Relaxed structures from a DFT study of RuCp adsorbed on Ru(0001) precovered with 3.9 N per nm²

They can include metastable forms and reference structures, such as a clean host or a free molecule. Learned potentials proposed many of the starting structures, and made any amorphous part.

A slab (C5H5N4Ru65), relaxed in rev-vdW-DF2 with the first 32 atoms held:
79
Lattice="10.8425 0 0 -5.4212 9.3898 0 0 0 25" pbc="T T F"
Ru 0 1.565 6
Ru 2.711 1.565 6
Ru 5.421 1.565 6
Ru 8.132 1.565 6
Ru -1.355 3.912 6
Ru 1.355 3.912 6
Ru 4.066 3.912 6
Ru 6.777 3.912 6
Ru -2.711 6.26 6
Ru 0 6.26 6
Ru 2.711 6.26 6
Ru 5.421 6.26 6
Ru -4.066 8.607 6
Ru -1.355 8.607 6
Ru 1.355 8.607 6
Ru 4.066 8.607 6
Ru 1.355 0.783 8.138
Ru 4.066 0.783 8.138
Ru 6.777 0.783 8.138
Ru 9.487 0.783 8.138
Ru 0 3.13 8.138
Ru 2.711 3.13 8.138
Ru 5.421 3.13 8.138
Ru 8.132 3.13 8.138
Ru -1.355 5.477 8.138
Ru 1.355 5.477 8.138
Ru 4.066 5.477 8.138
Ru 6.777 5.477 8.138
Ru -2.711 7.825 8.138
Ru 0 7.825 8.138
Ru 2.711 7.825 8.138
Ru 5.421 7.825 8.138
Ru 2.712 1.566 10.23
Ru -1.349 3.915 10.24
Ru 5.419 6.261 10.236
Ru 1.353 8.62 10.225
Ru 5.429 1.549 10.287
Ru 0.01 1.567 10.293
Ru 8.127 1.561 10.305
Ru 1.354 3.889 10.261
Ru 4.062 3.917 10.3
Ru 6.792 3.912 10.292
Ru -2.702 6.243 10.3
Ru 0.007 6.256 10.299
Ru 2.723 6.256 10.291
Ru -4.071 8.607 10.306
Ru -1.361 8.621 10.261
Ru 4.083 8.601 10.276
Ru 9.541 0.737 12.333
Ru 5.489 3.085 12.328
Ru -2.652 7.793 12.323
Ru 1.287 0.758 12.404
Ru 4.1 0.764 12.385
Ru 6.76 0.822 12.442
Ru 0.025 3.119 12.388
Ru 8.057 3.092 12.41
Ru 2.699 3.2 12.391
Ru 4.01 5.45 12.412
Ru 1.434 5.472 12.375
Ru 6.811 5.457 12.395
Ru -1.357 5.553 12.435
Ru -0.062 7.812 12.369
Ru 2.716 7.818 12.37
Ru 5.414 7.893 12.4
N 2.707 1.568 13.426
N -1.373 3.893 13.436
N 5.435 6.261 13.434
N 1.334 8.565 13.584
Ru 1.264 6.873 14.534
H 1.545 3.997 15.352
C 1.422 4.994 15.769
H -0.807 5.223 15.841
C 0.177 5.645 16.028
H 3.542 5.708 15.997
C 2.477 5.896 16.114
C 0.46 6.944 16.577
C 1.884 7.096 16.631
H -0.279 7.68 16.881
H 2.425 7.974 16.974

A slab (C5H5N4Ru65), relaxed in rev-vdW-DF2 with the first 32 atoms held:
79
Lattice="10.8425 0 0 -5.4212 9.3898 0 0 0 25" pbc="T T F"
Ru 0 1.565 6
Ru 2.711 1.565 6
Ru 5.421 1.565 6
Ru 8.132 1.565 6
Ru -1.355 3.912 6
Ru 1.355 3.912 6
Ru 4.066 3.912 6
Ru 6.777 3.912 6
Ru -2.711 6.26 6
Ru 0 6.26 6
Ru 2.711 6.26 6
Ru 5.421 6.26 6
Ru -4.066 8.607 6
Ru -1.355 8.607 6
Ru 1.355 8.607 6
Ru 4.066 8.607 6
Ru 1.355 0.783 8.138
Ru 4.066 0.783 8.138
Ru 6.777 0.783 8.138
Ru 9.487 0.783 8.138
Ru 0 3.13 8.138
Ru 2.711 3.13 8.138
Ru 5.421 3.13 8.138
Ru 8.132 3.13 8.138
Ru -1.355 5.477 8.138
Ru 1.355 5.477 8.138
Ru 4.066 5.477 8.138
Ru 6.777 5.477 8.138
Ru -2.711 7.825 8.138
Ru 0 7.825 8.138
Ru 2.711 7.825 8.138
Ru 5.421 7.825 8.138
Ru 2.709 1.567 10.236
Ru -1.368 3.909 10.225
Ru 5.421 6.258 10.23
Ru 1.356 8.601 10.239
Ru 0.014 1.552 10.275
Ru 5.43 1.552 10.293
Ru 8.133 1.571 10.305
Ru 1.365 3.904 10.29
Ru 4.06 3.913 10.3
Ru 6.795 3.913 10.288
Ru -2.724 6.258 10.262
Ru 0.007 6.256 10.3
Ru 2.731 6.272 10.261
Ru -4.068 8.611 10.306
Ru -1.337 8.608 10.3
Ru 4.069 8.598 10.293
Ru 9.554 0.759 12.332
Ru 5.494 3.093 12.328
Ru -2.653 7.79 12.324
Ru 1.293 0.754 12.4
Ru 4.101 0.763 12.395
Ru 6.772 0.866 12.411
Ru 0.008 3.127 12.367
Ru 8.09 3.124 12.442
Ru 2.705 3.192 12.412
Ru 1.397 5.412 12.373
Ru -1.373 5.537 12.372
Ru 3.999 5.452 12.391
Ru 6.81 5.456 12.386
Ru -0.066 7.791 12.434
Ru 2.732 7.808 12.388
Ru 5.408 7.896 12.404
N 2.716 1.552 13.434
N 5.416 6.262 13.427
N 1.363 8.632 13.436
N -1.328 3.949 13.586
Ru 0.112 4.836 14.536
H 2.694 6.148 15.338
C 1.799 5.698 15.761
H 2.356 3.526 15.922
H 0.395 7.44 15.902
C 1.622 4.314 16.072
C 0.581 6.381 16.06
C 0.301 4.144 16.61
C -0.344 5.424 16.603
H -0.134 3.205 16.941
H -1.359 5.636 16.931
